Crystal record: BiSbS2O6F2 (Pm)

BiSbS2O6F2 was derived from BiSO3F (P21/m; itself a constructed crystal) by replacing 50% of the Bi by Sb in an ordered pattern.

We optimised the atoms and lattice with plane-wave PBEsol in our DFT code, keeping the symmetry. For comparison we relaxed it with the hybrid HSE06 (our DFT code) and the machine-learned potential SevenNet-0.

Computing times, on virtual CPUs of a shared AMD EPYC server
Method | k-points | One run
PBEsol (our DFT code) | 5×4×4 | 45 s on 1 CPU
r2SCAN (our DFT code) | 5×4×4 | 42 s on 1 CPU
RS-DDH (VASP) | 3×2×2 | not given
HSE06 (our DFT code) | 4×3×3 | 77 s on 1 CPU
SevenNet-0 | n/a | under 1 s on 1 CPU
One run is the wall time to compute the 12-atom cell from scratch, at fixed geometry with those k-points, plus any analysis of its bands, orbitals and charges, which differs between methods. One run of RS-DDH (VASP) leaves out the run for its permittivity. Semilocal runs correct the energies, forces and stresses of HSE06 (our DFT code) for a coarse k-mesh, and a single run's time leaves them out.

Spin-orbit coupling is left out of the properties listed below, though the crystal holds Bi and Sb. The formation energy's elemental references include the S8 molecule. The HSE06 k-mesh is coarse, which can put its gap about 0.05 eV off.

Property | PBEsol | HSE06 | SevenNet-0
Band gap (eV) | 3.22 | 4.65 | n/a
Formation energy (eV/atom) | −1.489 | −1.432 | −1.507
Volume per atom (Å³) | 17.21 | 17.70 | 17.64
Harmonic-mean electron mass (m_e) | 0.717 | 0.744 | n/a
Harmonic-mean hole mass (m_e) | n/a | 1.95 | n/a
Long-wavelength refractive index | 1.89 | n/a | n/a

In PBEsol the gap is indirect; the conduction edge is mainly Bi p and Sb p. r2SCAN in our DFT code disagrees on the harmonic-mean hole mass, giving 2.77 m_e.

At 0 K, PBEsol finds it unstable, with imaginary vibration at the zone centre (down to 34i cm⁻¹).

Monoclinic, Pm (No. 6), with a = 4.596 Å, b = 6.944 Å, c = 6.472 Å, β = 90.7°
O 1b (0.119, 1/2, 0.495), 1a (0.874, 0, 0.495), 2c (0.039, 0.170, 0.187), 2c (0.951, 0.332, 0.803)
F 1b (0.665, 1/2, 0.192), 1a (0.376, 0, 0.818)
S 1b (0.868, 1/2, 0.659), 1a (0.120, 0, 0.339)
Sb 1b (0.091, 1/2, 0.173)
Bi 1a (0.906, 0, 0.847)